Relaxed point defects in ZnTiN2 (Pna21)

Each is one defect in a periodic cell, named by the atoms that it adds and removes. Nearby atoms may have rearranged, and its site needn't be the most stable one. Unless it was free, the lattice is the bulk crystal's, which may come from another functional.

Ga in place of one Ti atom (GaN32Ti15Zn16, charge +1), loosely relaxed in r2SCAN:
64
Lattice="-5.6532 -6.5248 5.1886 5.6532 -6.5248 5.1886 -5.6532 6.5248 5.1886" pbc="T T T"
Zn -0.485 -0.778 2.602
N 0.374 -2.522 3.231
N -2.365 2.41 3.187
N -2.42 -0.727 3.257
Ga -4.912 -2.451 4.978
Zn -4.984 -5.964 5.06
Zn -4.939 1.106 5.085
Zn 0.507 -5.711 5.181
Zn -2.307 -4.085 5.173
Zn 3.287 -4.024 5.182
Ti 0.386 -2.45 5.16
Ti -2.334 -0.798 5.182
Zn -2.308 2.477 5.21
Ti -5.187 4.091 5.207
N -0.499 -0.838 5.725
N -3.227 -2.387 5.752
N -6.064 2.505 5.849
N -6.138 5.676 5.755
N -3.212 -5.768 5.862
N 2.453 -5.738 5.854
N -0.407 -4.04 5.874
N -3.21 0.765 5.895
N -6.334 -3.24 6.049
N -6.411 -1.702 5.973
Zn 2.415 -8.969 7.718
Zn -3.329 -8.987 7.781
Zn -0.504 -7.342 7.793
Ti -3.304 -5.709 7.793
Ti 2.362 -5.69 7.774
Ti -0.484 -4.083 7.786
Zn -3.301 -2.445 7.778
Zn -6.134 -0.856 7.826
Zn -0.494 -0.803 7.752
Ti -3.297 0.825 7.816
Ti -6.129 2.419 7.778
Ti -6.153 -3.954 7.879
N 0.467 -9.036 8.32
N -5.167 -5.587 8.266
N -2.325 -4.149 8.324
N -5.167 0.838 8.317
N -7.968 2.376 8.324
N 0.496 -5.67 8.351
N -2.312 2.4 8.353
N -2.431 -7.297 8.467
N 0.371 -2.506 8.48
N -8.098 -0.755 8.48
N -2.406 -0.734 8.458
N -5.185 -2.487 8.571
Zn -5.118 -5.712 10.341
Zn -2.336 -4.106 10.348
Ti -2.411 -7.478 10.387
Ti -7.973 -0.827 10.395
Ti -2.33 -0.793 10.371
Ti -5.13 -2.426 10.471
N -3.476 -8.927 10.939
N -8.988 -2.379 10.932
N -3.249 -2.383 10.899
N -6.136 -0.852 10.946
N -3.177 -5.823 11.043
N -6.033 -4.035 11.029
Ti -6.119 -4.071 12.95
Zn -3.357 -8.969 12.984
Ti -3.28 -5.712 12.956
N -5.145 -5.633 13.524

Ga in place of one Ti atom (GaN32Ti15Zn16, charge +3, atomic moments summing to 1.5 μB), loosely relaxed in r2SCAN:
64
Lattice="-5.6532 -6.5248 5.1886 5.6532 -6.5248 5.1886 -5.6532 6.5248 5.1886" pbc="T T T"
Zn -0.49 -0.789 2.595
N 0.38 -2.516 3.234
N -2.347 2.419 3.16
N -2.425 -0.741 3.265
Ga -4.772 -2.497 4.848
Zn -4.981 -5.995 5.049
Zn 3.087 -4.053 5.119
Zn -4.927 1.145 5.079
Zn 0.498 -5.694 5.204
Zn -2.279 -4.11 5.17
Ti 0.386 -2.436 5.157
Ti -2.323 -0.796 5.182
Zn -2.326 2.493 5.213
Ti -5.198 4.093 5.21
N -0.498 -0.838 5.732
N -3.22 -2.407 5.768
N -6.148 5.679 5.757
N -3.221 -5.768 5.866
N 2.437 -5.753 5.864
N -0.398 -4.022 5.874
N -3.2 0.771 5.868
N -6.074 2.508 5.852
N -6.393 -1.862 5.984
N -6.35 -3.175 6.062
Zn 2.45 -8.971 7.679
Zn -3.335 -8.975 7.772
Zn -0.511 -7.32 7.792
Ti -3.301 -5.703 7.794
Ti 2.365 -5.705 7.781
Ti -0.483 -4.079 7.787
Zn -3.291 -2.445 7.787
Zn -0.496 -0.812 7.758
Ti -3.289 0.825 7.79
Ti -6.129 2.431 7.777
Ti -6.136 -3.994 8.011
Zn -6.122 -0.812 8.079
N 0.451 -9.035 8.27
N -5.17 -5.6 8.288
N -2.329 -4.153 8.317
N -5.143 0.868 8.33
N -7.974 2.378 8.323
N -2.302 2.407 8.345
N 0.499 -5.671 8.353
N -2.41 -0.729 8.439
N -2.428 -7.295 8.495
N 0.371 -2.505 8.482
N -8.083 -0.755 8.456
N -5.173 -2.475 8.569
Zn -2.328 -4.103 10.333
Ti -2.434 -7.433 10.383
Zn -5.126 -5.727 10.36
Ti -7.991 -0.827 10.396
Ti -2.329 -0.793 10.353
Ti -5.119 -2.418 10.482
N -3.452 -8.902 10.942
N -8.993 -2.374 10.931
N -3.243 -2.387 10.881
N -6.152 -0.85 10.938
N -3.19 -5.819 11.031
N -6.038 -4.032 10.98
Ti -6.131 -4.094 12.91
Zn -3.373 -8.963 12.998
Ti -3.28 -5.702 12.954
N -5.144 -5.623 13.522

Ga in place of one Ti atom (GaN32Ti15Zn16, charge +2, atomic moments summing to 0.8 μB), loosely relaxed in r2SCAN:
64
Lattice="-5.6532 -6.5248 5.1886 5.6532 -6.5248 5.1886 -5.6532 6.5248 5.1886" pbc="T T T"
Zn -0.488 -0.784 2.601
N 0.379 -2.52 3.23
N -2.338 2.413 3.172
N -2.42 -0.732 3.26
Ga -4.834 -2.465 4.962
Zn -4.975 -5.99 5.058
Zn -4.927 1.124 5.084
Zn 0.506 -5.707 5.193
Zn -2.292 -4.096 5.172
Zn 3.191 -4.032 5.172
Ti 0.377 -2.445 5.158
Ti -2.324 -0.788 5.183
Zn -2.303 2.484 5.202
Ti -5.19 4.087 5.209
N -0.495 -0.83 5.726
N -3.197 -2.393 5.773
N -6.071 2.503 5.849
N -6.14 5.672 5.758
N -3.205 -5.776 5.86
N 2.445 -5.75 5.862
N -0.401 -4.039 5.876
N -3.2 0.774 5.889
N -6.372 -3.204 5.982
N -6.429 -1.788 5.953
Zn 2.421 -8.968 7.706
Zn -3.327 -8.984 7.776
Zn -0.506 -7.337 7.803
Ti -3.305 -5.707 7.79
Ti 2.367 -5.695 7.78
Ti -0.483 -4.084 7.788
Zn -3.286 -2.445 7.789
Zn -0.491 -0.802 7.753
Ti -3.287 0.828 7.81
Ti -6.129 2.425 7.775
Ti -6.145 -3.97 7.853
Zn -6.124 -0.841 7.962
N 0.468 -9.026 8.333
N -5.18 -5.577 8.26
N -2.329 -4.156 8.323
N -5.154 0.849 8.32
N -7.969 2.378 8.324
N 0.5 -5.67 8.354
N -2.304 2.405 8.362
N -2.432 -7.294 8.486
N -5.19 -2.497 8.544
N 0.371 -2.505 8.482
N -8.08 -0.758 8.453
N -2.404 -0.732 8.457
Zn -5.138 -5.701 10.339
Zn -2.335 -4.104 10.343
Ti -2.453 -7.446 10.396
Ti -7.974 -0.835 10.389
Ti -2.329 -0.797 10.369
Ti -5.13 -2.438 10.463
N -3.483 -8.911 10.945
N -8.986 -2.378 10.928
N -3.257 -2.388 10.892
N -6.139 -0.865 10.941
N -3.203 -5.809 11.042
N -6.034 -4.029 11.034
Zn -3.367 -8.974 12.991
Ti -3.283 -5.703 12.958
Ti -6.119 -4.069 12.953
N -5.143 -5.626 13.532

V in place of one Ti atom (N32Ti15VZn16, charge -1, atomic moments summing to 1.8 μB), loosely relaxed in r2SCAN:
64
Lattice="-5.6532 -6.5248 5.1886 5.6532 -6.5248 5.1886 -5.6532 6.5248 5.1886" pbc="T T T"
Zn -0.487 -0.806 2.6
N -2.336 2.388 3.152
N 0.403 -2.514 3.267
N -2.423 -0.746 3.264
Zn -5.173 -5.696 5.2
Zn 0.483 -5.712 5.187
Zn -2.349 -4.059 5.189
Zn 3.326 -4.066 5.204
V -5.178 -2.451 5.176
Ti 0.468 -2.44 5.195
Ti -2.364 -0.827 5.197
Zn -5.178 0.793 5.192
Zn -2.338 2.446 5.191
Ti -5.177 4.083 5.197
N -3.318 -2.378 5.739
N -6.175 -0.877 5.729
N -0.503 -0.876 5.75
N -6.151 5.647 5.747
N -3.228 -5.773 5.866
N 2.417 -5.776 5.864
N -6.067 -4.018 5.887
N -0.407 -4.011 5.868
N -3.239 0.753 5.871
N -6.056 2.514 5.862
Zn -3.309 -8.977 7.789
Zn 2.329 -8.978 7.786
Zn -0.481 -7.341 7.787
Ti -3.3 -5.7 7.791
Ti 2.352 -5.703 7.79
Ti -6.126 -4.076 7.784
Ti -0.475 -4.08 7.791
Zn -3.317 -2.442 7.766
Zn -6.143 -0.816 7.757
Zn -0.484 -0.799 7.788
Ti -3.299 0.824 7.792
Ti -6.126 2.441 7.785
N -5.147 -5.654 8.343
N 0.5 -5.642 8.337
N -2.324 -4.131 8.339
N -5.156 0.875 8.337
N -7.972 2.387 8.337
N -2.333 2.388 8.347
N 0.403 -9.036 8.428
N -2.424 -7.268 8.447
N -5.242 -2.502 8.466
N 0.402 -2.511 8.463
N -8.078 -0.748 8.465
N -2.42 -0.744 8.466
Ti -2.347 -7.349 10.381
Zn -5.17 -5.712 10.381
Zn -2.341 -4.075 10.379
Ti -5.179 -2.439 10.383
Ti -8.007 -0.817 10.388
Ti -2.35 -0.817 10.389
N -3.344 -8.913 10.936
N -8.981 -2.389 10.934
N -3.322 -2.385 10.927
N -6.156 -0.869 10.929
N -3.233 -5.776 11.056
N -6.058 -4.004 11.051
Zn -3.315 -8.976 12.973
Ti -3.299 -5.703 12.978
Ti -6.122 -4.069 12.986
N -5.142 -5.65 13.535

V in place of one Ti atom (N32Ti15VZn16, atomic moments summing to 0.9 μB), loosely relaxed in r2SCAN:
64
Lattice="-5.6532 -6.5248 5.1886 5.6532 -6.5248 5.1886 -5.6532 6.5248 5.1886" pbc="T T T"
Zn -0.492 -0.808 2.599
N -2.327 2.391 3.152
N 0.396 -2.519 3.264
N -2.427 -0.742 3.275
Zn -5.176 -5.703 5.196
Zn 0.482 -5.714 5.189
Zn -2.352 -4.086 5.178
Zn 3.309 -4.074 5.196
V -5.18 -2.451 5.196
Ti 0.46 -2.442 5.19
Ti -2.371 -0.826 5.197
Zn -5.172 0.787 5.194
Zn -2.329 2.449 5.198
Ti -5.184 4.08 5.197
N -3.37 -2.407 5.712
N -6.158 -0.93 5.725
N -0.518 -0.876 5.743
N -6.159 5.651 5.745
N -3.239 -5.784 5.865
N 2.42 -5.779 5.869
N -6.054 -3.978 5.871
N -0.416 -4.009 5.861
N -3.234 0.747 5.865
N -6.059 2.502 5.859
Zn -3.318 -8.983 7.781
Zn 2.344 -8.97 7.786
Zn -0.485 -7.325 7.788
Ti -3.307 -5.705 7.79
Ti 2.348 -5.699 7.795
Ti -6.126 -4.071 7.799
Ti -0.481 -4.08 7.786
Zn -3.335 -2.454 7.771
Zn -6.136 -0.82 7.779
Zn -0.493 -0.806 7.785
Ti -3.3 0.822 7.791
Ti -6.129 2.435 7.784
N -5.157 -5.645 8.341
N 0.497 -5.64 8.343
N -2.334 -4.133 8.33
N -5.154 0.869 8.334
N -7.983 2.384 8.326
N -2.326 2.386 8.346
N 0.414 -9.01 8.497
N -2.428 -7.277 8.45
N -5.249 -2.511 8.479
N 0.395 -2.513 8.462
N -2.434 -0.756 8.453
N -8.074 -0.748 8.453
Ti -2.362 -7.365 10.371
Zn -5.179 -5.708 10.387
Zn -2.345 -4.077 10.374
Ti -5.182 -2.442 10.397
Ti -8.009 -0.822 10.382
Ti -2.357 -0.82 10.381
N -3.345 -8.921 10.935
N -8.984 -2.391 10.928
N -3.326 -2.387 10.937
N -6.16 -0.874 10.938
N -3.231 -5.789 11.044
N -6.053 -4.002 11.089
Zn -3.322 -8.976 12.976
Ti -3.304 -5.709 12.969
Ti -6.117 -4.068 13.019
N -5.15 -5.652 13.533

V in place of one Ti atom (N80Ti39VZn40, charge +1), relaxed in r2SCAN:
160
Lattice="0 13.0496 0 5.6532 6.5248 -10.3773 -11.3064 6.5248 -5.1886" pbc="T T T"
Zn -3.311 10.592 -12.968
Zn -6.146 12.243 -12.962
Zn -0.487 12.241 -12.966
Ti -3.3 13.871 -12.96
Ti -6.116 15.512 -12.964
Ti -0.472 15.491 -12.963
Zn -0.489 18.765 -12.966
Ti -3.294 20.391 -12.96
Ti -6.126 22.013 -12.96
Ti -0.468 22.014 -12.961
Zn -3.326 17.112 -12.943
Zn -6.131 18.761 -12.934
N -5.161 13.945 -12.428
N 0.508 13.927 -12.412
N -2.325 15.437 -12.42
N -5.145 20.446 -12.42
N 0.508 20.447 -12.412
N -2.32 21.955 -12.416
N -5.25 10.538 -12.299
N 0.406 10.538 -12.29
N -2.425 12.299 -12.296
N -5.251 17.06 -12.272
N 0.4 17.062 -12.296
N -2.429 18.81 -12.305
Zn -2.335 8.98 -10.372
Zn 3.297 8.978 -10.376
Ti -5.181 10.608 -10.37
Ti 0.472 10.609 -10.363
Ti -8.01 12.228 -10.364
Ti -2.354 12.228 -10.367
Ti 3.315 12.208 -10.358
Zn -5.163 13.859 -10.376
Zn 0.496 13.854 -10.368
Zn -7.984 15.503 -10.371
Zn -2.334 15.502 -10.372
Zn 3.315 15.5 -10.367
Ti 0.474 17.131 -10.368
Ti -2.352 18.75 -10.368
Ti -8.006 18.753 -10.364
Ti 3.3 18.752 -10.363
Zn -5.159 20.384 -10.373
Zn 0.491 20.382 -10.367
Zn -7.992 22.026 -10.371
Ti -5.18 17.129 -10.341
N 5.29 9.103 -9.752
N -3.332 10.664 -9.822
N 2.333 10.664 -9.812
N 5.221 12.096 -9.824
N -6.16 12.174 -9.825
N -0.503 12.171 -9.817
N -3.326 17.188 -9.814
N 2.325 17.187 -9.816
N -6.158 18.7 -9.818
N -0.503 18.696 -9.819
N 5.152 18.705 -9.817
N 2.433 7.283 -9.694
N -6.057 9.034 -9.701
N -0.4 9.037 -9.698
N -3.231 13.801 -9.702
N 2.444 13.779 -9.701
N 5.252 15.545 -9.7
N -6.056 15.555 -9.69
N -0.399 15.555 -9.705
N -3.225 20.324 -9.703
Ti -3.296 7.345 -7.774
Ti 2.36 7.349 -7.768
Ti -6.125 8.963 -7.775
Ti -0.47 8.965 -7.769
Zn -8.944 10.598 -7.781
Zn -3.312 10.596 -7.779
Zn 2.339 10.598 -7.763
Zn -6.134 12.238 -7.783
Zn -0.487 12.241 -7.771
Ti -8.952 13.87 -7.771
Ti -3.297 13.87 -7.772
Ti 2.358 13.866 -7.769
Ti -6.125 15.485 -7.764
Ti -0.472 15.486 -7.778
Zn -8.97 17.121 -7.78
Zn -3.307 17.122 -7.769
Zn 2.336 17.12 -7.772
Zn -6.138 18.763 -7.775
Zn -0.487 18.766 -7.774
Ti -8.956 20.394 -7.774
N -5.147 7.402 -7.227
N 0.511 7.401 -7.22
N -7.984 8.913 -7.224
N -2.321 8.909 -7.224
N 3.353 8.917 -7.232
N -5.147 13.92 -7.223
N 0.509 13.927 -7.217
N -7.98 15.433 -7.227
N -2.316 15.433 -7.218
N 3.33 15.433 -7.225
N 3.227 5.773 -7.101
N -5.251 10.535 -7.107
N 0.406 10.537 -7.102
N -8.073 12.295 -7.092
N -2.423 12.297 -7.105
N 3.243 12.297 -7.109
N -5.247 17.061 -7.105
N 0.4 17.059 -7.103
N -8.078 18.824 -7.106
N -2.42 18.825 -7.097
Ti 0.471 4.078 -5.181
Ti -2.353 5.702 -5.173
Zn -10.803 7.32 -5.193
Zn -5.163 7.335 -5.184
Zn 0.486 7.329 -5.176
Zn -7.995 8.961 -5.192
Zn -2.34 8.976 -5.18
V -10.837 10.603 -5.181
Ti -5.188 10.608 -5.181
Ti 0.472 10.606 -5.175
Ti -8.027 12.221 -5.177
Ti -2.356 12.225 -5.179
Zn -10.799 13.861 -5.189
Zn -5.165 13.854 -5.183
Zn 0.482 13.861 -5.171
Zn -7.985 15.505 -5.188
Zn -2.333 15.502 -5.174
Ti -10.835 17.13 -5.173
Ti -5.179 17.133 -5.177
Ti -8.008 18.751 -5.179
N 2.313 4.137 -4.619
N -6.159 5.648 -4.632
N -0.5 5.637 -4.612
N -9.087 10.639 -4.645
N -3.34 10.662 -4.631
N 2.325 10.663 -4.634
N -6.185 12.169 -4.636
N -0.507 12.171 -4.628
N -8.985 17.186 -4.634
N -3.329 17.188 -4.626
N -8.888 7.277 -4.51
N -3.23 7.273 -4.499
N 2.425 7.278 -4.508
N -6.073 9.039 -4.516
N -0.405 9.033 -4.505
N -8.876 13.794 -4.516
N -3.231 13.798 -4.507
N 2.421 13.8 -4.508
N -6.055 15.558 -4.511
N -0.4 15.567 -4.467
Ti -0.469 2.447 -2.55
Zn -3.315 4.067 -2.589
Zn -0.488 5.73 -2.585
Ti -3.296 7.337 -2.574
Ti -0.476 8.965 -2.58
Zn -3.317 10.59 -2.588
Zn -0.496 12.232 -2.588
Ti -3.299 13.863 -2.583
N -2.313 2.383 -2.03
N 0.504 7.396 -2.03
N -2.325 8.905 -2.033
N 0.493 13.927 -2.036
N -2.411 5.757 -1.895
N 0.402 10.536 -1.911
N -2.427 12.292 -1.912
N 0.424 4.039 -1.815

In in place of one Ti atom (InN32Ti15Zn16, charge -1), loosely relaxed in r2SCAN:
64
Lattice="-5.6532 -6.5248 5.1886 5.6532 -6.5248 5.1886 -5.6532 6.5248 5.1886" pbc="T T T"
Zn -0.476 -0.812 2.598
N -2.354 2.375 3.158
N 0.417 -2.51 3.282
N -2.413 -0.765 3.266
Zn -5.178 -5.717 5.19
Zn 0.504 -5.709 5.185
Zn -2.299 -4.072 5.189
Zn 3.319 -4.094 5.198
In -5.167 -2.443 5.174
Ti 0.498 -2.448 5.208
Ti -2.319 -0.822 5.205
Zn -5.169 0.83 5.199
Zn -2.369 2.442 5.18
Ti -5.17 4.088 5.195
N -3.228 -5.764 5.849
N -3.172 -2.387 5.795
N -0.465 -0.878 5.759
N -6.233 -0.745 5.788
N -6.141 5.638 5.751
N 2.412 -5.793 5.878
N -6.127 -4.132 5.948
N -0.371 -4.021 5.878
N -3.235 0.742 5.879
N -6.047 2.536 5.873
Zn 2.361 -8.976 7.728
Zn -0.497 -7.314 7.733
Zn -3.3 -8.967 7.794
Ti -3.293 -5.702 7.775
Ti 2.351 -5.722 7.798
Ti -6.132 -4.098 7.823
Ti -0.463 -4.085 7.796
Zn -3.29 -2.441 7.808
Zn -6.153 -0.786 7.799
Zn -0.471 -0.798 7.792
Ti -3.291 0.834 7.795
Ti -6.114 2.455 7.794
N 0.41 -9.035 8.238
N -5.128 -5.671 8.347
N 0.502 -5.654 8.348
N -2.309 -4.146 8.346
N -5.139 0.896 8.347
N -7.962 2.398 8.339
N -2.313 2.402 8.337
N -2.411 -7.258 8.444
N -5.239 -2.489 8.453
N 0.408 -2.511 8.458
N -8.102 -0.749 8.464
N -2.4 -0.724 8.473
Ti -2.36 -7.316 10.387
Zn -5.148 -5.73 10.366
Zn -2.32 -4.089 10.377
Ti -5.177 -2.436 10.385
Ti -8.016 -0.815 10.378
Ti -2.338 -0.815 10.387
N -3.312 -8.919 10.931
N -8.976 -2.387 10.942
N -3.303 -2.395 10.877
N -6.163 -0.855 10.883
N -6.074 -4.029 10.967
N -3.247 -5.754 11.071
Ti -6.127 -4.076 12.894
Zn -3.307 -8.985 12.962
Ti -3.301 -5.689 12.989
N -5.147 -5.626 13.527

In in place of one Ti atom (InN32Ti15Zn16, charge +1), loosely relaxed in r2SCAN:
64
Lattice="-5.6532 -6.5248 5.1886 5.6532 -6.5248 5.1886 -5.6532 6.5248 5.1886" pbc="T T T"
Zn -0.486 -0.778 2.606
N 0.366 -2.524 3.236
N -2.396 2.397 3.197
N -2.422 -0.744 3.272
In -4.84 -2.449 4.904
Zn -4.998 -5.944 5.069
Zn -4.952 1.089 5.101
Zn 0.527 -5.715 5.174
Zn -2.246 -4.119 5.187
Zn 3.265 -4.031 5.184
Ti 0.382 -2.452 5.166
Ti -2.276 -0.773 5.202
Zn -2.349 2.474 5.206
Ti -5.189 4.093 5.213
N -0.449 -0.819 5.74
N -3.024 -2.386 5.839
N -6.131 5.682 5.763
N -3.218 -5.76 5.858
N 2.453 -5.747 5.864
N -0.367 -4.059 5.895
N -3.219 0.759 5.908
N -6.064 2.505 5.854
N -6.506 -1.719 6.039
N -6.415 -3.237 6.124
Zn 2.462 -8.966 7.655
Zn -0.55 -7.308 7.74
Zn -3.342 -8.982 7.788
Ti -3.309 -5.707 7.789
Ti 2.357 -5.706 7.784
Ti -0.475 -4.095 7.8
Zn -3.28 -2.445 7.838
Zn -0.476 -0.802 7.761
Ti -3.301 0.833 7.823
Ti -6.132 2.419 7.78
Ti -6.166 -3.954 7.934
Zn -6.146 -0.853 7.864
N 0.44 -9.038 8.063
N -5.169 -5.59 8.259
N -2.315 -4.166 8.334
N -5.171 0.841 8.319
N -7.972 2.389 8.338
N 0.49 -5.691 8.368
N -2.319 2.41 8.354
N -2.441 -7.294 8.467
N 0.366 -2.508 8.488
N -8.123 -0.754 8.481
N -2.387 -0.712 8.462
N -5.175 -2.478 8.586
Zn -5.1 -5.709 10.321
Zn -2.326 -4.116 10.347
Ti -2.443 -7.47 10.395
Ti -7.994 -0.826 10.389
Ti -2.316 -0.786 10.368
Ti -5.136 -2.419 10.494
N -3.49 -8.932 10.938
N -8.998 -2.379 10.942
N -3.233 -2.385 10.856
N -6.155 -0.833 10.905
N -6.061 -4.051 10.954
N -3.182 -5.809 11.056
Ti -6.153 -4.103 12.87
Zn -3.366 -8.975 12.981
Ti -3.287 -5.7 12.965
N -5.148 -5.614 13.529

In in place of one Ti atom (InN32Ti15Zn16, charge +3), loosely relaxed in r2SCAN:
64
Lattice="-5.6532 -6.5248 5.1886 5.6532 -6.5248 5.1886 -5.6532 6.5248 5.1886" pbc="T T T"
Zn -0.477 -0.799 2.561
N -2.43 -0.742 3.249
N -2.408 2.422 3.151
N 0.386 -2.508 3.26
Zn -5.132 -5.809 5.048
Zn -2.065 -4.472 5.036
Zn 0.492 -5.707 5.142
Zn 3.001 -4.101 5.052
Ti -2.296 -0.723 5.12
Ti 0.453 -2.424 5.163
Zn -5.241 0.727 5.153
Zn -2.617 2.452 5.205
Ti -5.216 4.098 5.174
N -3.33 -2.359 5.734
N -0.516 -0.849 5.729
N -6.147 5.702 5.739
N -3.296 -5.798 5.803
N -3.287 0.692 5.831
N -6.024 2.501 5.848
N 2.391 -5.754 5.859
N -0.384 -3.992 5.86
N -3.928 -3.217 6.247
Zn -6.172 -0.842 7.743
Zn 2.332 -8.98 7.778
Zn -3.345 -8.927 7.769
Zn -0.555 -7.261 7.765
Ti -3.33 -5.67 7.753
Ti 2.323 -5.68 7.777
Ti -0.481 -4.071 7.799
Zn -0.546 -0.84 7.764
Ti -3.357 0.784 7.766
Ti -6.123 2.451 7.754
N 0.311 -9.107 7.992
N -5.161 -5.653 8.321
N 0.491 -5.643 8.323
N -5.183 0.868 8.31
N -7.992 2.416 8.325
N -2.373 2.381 8.259
N -2.467 -7.235 8.432
N -2.31 -4.164 8.383
N 0.379 -2.497 8.444
N -2.454 -0.754 8.449
N -8.115 -0.734 8.436
Zn -3.371 -2.519 8.485
Ti -6.193 -4.095 8.679
N -5.326 -2.424 8.68
In -0.212 -9.387 10.184
Ti -8.05 -0.847 10.344
Ti -2.402 -7.301 10.364
Zn -5.065 -5.821 10.388
Zn -2.276 -4.102 10.442
Ti -2.324 -0.754 10.382
N -6.158 -4.056 10.729
Ti -5.185 -2.3 10.658
N -3.343 -8.909 10.9
N -0.588 -7.433 10.907
N -9.043 -2.37 10.939
N -3.263 -2.348 10.88
N -6.224 -0.751 10.927
N -3.234 -5.73 11.073
Ti -6.225 -4.185 12.734
Zn -3.346 -8.944 12.933
Ti -3.33 -5.688 12.973
N -5.211 -5.645 13.446

In in place of one Ti atom (InN32Ti15Zn16, charge +2, atomic moments summing to 0.7 μB), loosely relaxed in r2SCAN:
64
Lattice="-5.6532 -6.5248 5.1886 5.6532 -6.5248 5.1886 -5.6532 6.5248 5.1886" pbc="T T T"
Zn -0.481 -0.795 2.544
N -2.433 -0.705 3.192
N -2.41 2.422 3.153
N 0.37 -2.507 3.264
Zn 3.048 -4.098 5.045
Zn -5.142 -5.786 5.061
Zn 0.468 -5.701 5.146
Zn -2.166 -4.394 5.081
Ti -2.259 -0.662 5.083
Ti 0.442 -2.436 5.172
Zn -5.235 0.72 5.166
Zn -2.618 2.456 5.214
Ti -5.222 4.093 5.174
N -3.151 -2.284 5.598
N -6.232 -0.921 5.727
N -0.492 -0.848 5.742
N -6.154 5.7 5.722
N -3.298 -5.844 5.812
N 2.383 -5.749 5.828
N -3.302 0.725 5.845
N -0.411 -4 5.865
N -6.041 2.504 5.852
N -3.78 -3.119 6.212
Ti 2.311 -5.668 7.746
Zn 2.333 -8.971 7.797
Zn -3.357 -8.942 7.776
Zn -0.561 -7.288 7.795
Ti -3.332 -5.692 7.752
Ti -0.496 -4.086 7.798
Zn -6.181 -0.838 7.75
Zn -0.563 -0.849 7.771
Ti -3.368 0.777 7.762
Ti -6.142 2.448 7.762
N 0.316 -9.116 8.025
N -5.159 -5.654 8.327
N 0.481 -5.651 8.328
Zn -3.421 -2.524 8.321
N -5.199 0.869 8.314
N -8.002 2.403 8.326
N -2.382 2.373 8.253
N -2.475 -7.253 8.448
N -2.327 -4.172 8.38
N 0.367 -2.511 8.445
N -8.123 -0.747 8.43
N -2.473 -0.774 8.45
Ti -6.199 -4.097 8.693
N -5.352 -2.422 8.703
In -0.123 -9.425 10.298
Ti -8.041 -0.856 10.342
Ti -2.391 -7.325 10.376
Zn -5.048 -5.821 10.394
Zn -2.295 -4.083 10.426
Ti -2.341 -0.771 10.378
N -6.151 -4.063 10.745
Ti -5.18 -2.304 10.666
N -3.352 -8.926 10.904
N -9.05 -2.37 10.944
N -3.27 -2.353 10.902
N -6.222 -0.757 10.952
N -3.215 -5.739 11.072
Ti -6.222 -4.18 12.76
Zn -3.361 -8.955 12.936
Ti -3.331 -5.697 12.974
N -5.211 -5.658 13.447

Mg in place of one Ti atom (MgN32Ti15Zn16, charge -2), relaxed in r2SCAN:
64
Lattice="-5.6532 -6.5248 5.1886 5.6532 -6.5248 5.1886 -5.6532 6.5248 5.1886" pbc="T T T"
Zn -0.49 -0.807 2.599
N -2.357 2.375 3.156
N 0.404 -2.511 3.278
N -2.425 -0.757 3.257
Zn -5.183 -5.678 5.203
Zn 0.486 -5.714 5.186
Zn 3.356 -4.071 5.209
Zn -2.337 -4.036 5.196
Mg -5.181 -2.44 5.181
Ti 0.484 -2.447 5.209
Ti -2.352 -0.833 5.208
Zn -5.19 0.791 5.204
Zn -2.363 2.435 5.182
Ti -5.176 4.088 5.197
N -6.145 5.644 5.747
N -3.222 -2.36 5.762
N -0.478 -0.883 5.76
N -6.24 -0.79 5.758
N -3.222 -5.764 5.851
N 2.407 -5.785 5.866
N -6.102 -4.087 5.949
N -0.386 -4.021 5.88
N -3.252 0.751 5.888
N -6.055 2.532 5.868
Zn -6.145 -0.819 7.749
Zn -3.306 -8.968 7.798
Zn 2.314 -8.98 7.776
Zn -0.486 -7.354 7.781
Ti -3.298 -5.7 7.776
Ti 2.346 -5.716 7.79
Ti -6.13 -4.09 7.792
Ti -0.474 -4.086 7.797
Zn -3.322 -2.431 7.755
Zn -0.48 -0.797 7.792
Ti -3.301 0.832 7.801
Ti -6.123 2.449 7.791
N 0.39 -9.062 8.302
N -5.132 -5.673 8.345
N 0.495 -5.652 8.343
N -2.321 -4.134 8.344
N -5.157 0.885 8.344
N -7.964 2.393 8.34
N -2.333 2.4 8.345
N -2.423 -7.256 8.439
N -5.239 -2.494 8.474
N 0.402 -2.513 8.463
N -8.093 -0.756 8.47
N -2.409 -0.729 8.478
Ti -2.346 -7.326 10.39
Zn -5.162 -5.729 10.371
Zn -2.338 -4.083 10.38
Ti -5.183 -2.443 10.4
Ti -8.012 -0.815 10.385
Ti -2.348 -0.817 10.393
N -3.33 -8.922 10.936
N -8.982 -2.388 10.942
N -3.31 -2.392 10.904
N -6.165 -0.86 10.909
N -6.078 -4.03 10.993
N -3.252 -5.755 11.074
Ti -6.123 -4.069 12.936
Zn -3.311 -8.986 12.965
Ti -3.3 -5.698 12.99
N -5.14 -5.643 13.535
